Relaxed crystal structures

NaLaFeH6 (F-43m), relaxed in r2SCAN:
{"group": "F-43m", "cell": {"a": 7.095}, "sites": [["Na", "4a", 0, 0, 0], ["La", "4b", 0.5, 0.5, 0.5], ["Fe", "4c", 0.25, 0.25, 0.25], ["H", "24g", 0.0251, 0.25, 0.25]]}

Sr2FeH6 (Fm-3m), relaxed in r2SCAN:
{"group": "Fm-3m", "cell": {"a": 7.403}, "sites": [["Fe", "4a", 0, 0, 0], ["Sr", "8c", 0.25, 0.25, 0.25], ["H", "24e", 0.218, 0, 0]]}

BaLaFeH7 (F-43m), relaxed in r2SCAN:
{"group": "F-43m", "cell": {"a": 7.568}, "sites": [["Ba", "4a", 0, 0, 0], ["La", "4b", 0.5, 0.5, 0.5], ["Fe", "4c", 0.25, 0.25, 0.25], ["H", "24g", 0.0413, 0.25, 0.25], ["H", "4d", 0.75, 0.75, 0.75]]}

ThFeH6 (R-3m), relaxed in r2SCAN:
{"group": "R-3m", "cell": {"a": 6.253, "c": 5.882}, "sites": [["Fe", "3a", 0, 0, 0], ["Th", "3b", 0, 0, 0.5], ["H", "18h", 0.1177, -0.1177, 0.1632]]}

ThFeH6 (R-3m), relaxed in r2SCAN:
{"group": "R-3m", "cell": {"a": 4.402, "c": 11.076}, "sites": [["Fe", "3a", 0, 0, 0], ["Th", "3b", 0, 0, 0.5], ["H", "18h", -0.1715, 0.1715, 0.0751]]}

La3Fe2H13 (R3m), relaxed in r2SCAN:
{"group": "R3m", "cell": {"a": 4.641, "c": 31.545}, "sites": [["La", "3a", 0, 0, 0], ["La", "3a", 0, 0, 0.7687], ["La", "3a", 0, 0, 0.2308], ["Fe", "3a", 0, 0, 0.3938], ["Fe", "3a", 0, 0, 0.6008], ["H", "9b", -0.1622, 0.1622, 0.421], ["H", "9b", 0.1644, -0.1644, 0.3663], ["H", "9b", -0.1604, 0.1604, 0.6298], ["H", "9b", 0.1623, -0.1623, 0.5731], ["H", "3a", 0, 0, 0.1533]]}

La3Fe2H13 (R-3m), relaxed in r2SCAN:
{"group": "R-3m", "cell": {"a": 4.706, "c": 33.082}, "sites": [["La", "3a", 0, 0, 0], ["La", "6c", 0, 0, 0.4294], ["Fe", "6c", 0, 0, 0.2731], ["H", "3b", 0, 0, 0.5], ["H", "18h", 0.16, 0.84, 0.3003], ["H", "18h", 0.1598, 0.8402, 0.7535]]}

LaFeH7 (R3m), relaxed in r2SCAN:
{"group": "R3m", "cell": {"a": 4.597, "c": 11.382}, "sites": [["La", "3a", 0, 0, 0], ["Fe", "3a", 0, 0, 0.4969], ["H", "3a", 0, 0, 0.3675], ["H", "9b", 0.1785, 0.8215, 0.2446], ["H", "9b", 0.1813, 0.8187, 0.4539]]}

La3Fe2H15 (R3m), relaxed in r2SCAN:
{"group": "R3m", "cell": {"a": 4.565, "c": 31.517}, "sites": [["La", "3a", 0, 0, 0], ["La", "3a", 0, 0, 0.2164], ["La", "3a", 0, 0, 0.4462], ["Fe", "3a", 0, 0, 0.6207], ["Fe", "3a", 0, 0, 0.8281], ["H", "3a", 0, 0, 0.074], ["H", "3a", 0, 0, 0.3682], ["H", "3a", 0, 0, 0.6687], ["H", "9b", 0.1483, 0.8517, 0.3001], ["H", "9b", 0.1529, 0.8471, 0.5903], ["H", "9b", 0.1649, 0.8351, 0.8011], ["H", "9b", 0.1665, 0.8335, 0.5217]]}

LaMgFeH7 (R-3m), relaxed in r2SCAN:
{"group": "R-3m", "cell": {"a": 4.526, "c": 31.311}, "sites": [["La", "6c", 0, 0, 0.1097], ["Mg", "6c", 0, 0, 0.6953], ["Fe", "6c", 0, 0, 0.3915], ["H", "6c", 0, 0, 0.1863], ["H", "18h", 0.1646, -0.1646, 0.4194], ["H", "18h", -0.1626, 0.1626, 0.3635]]}
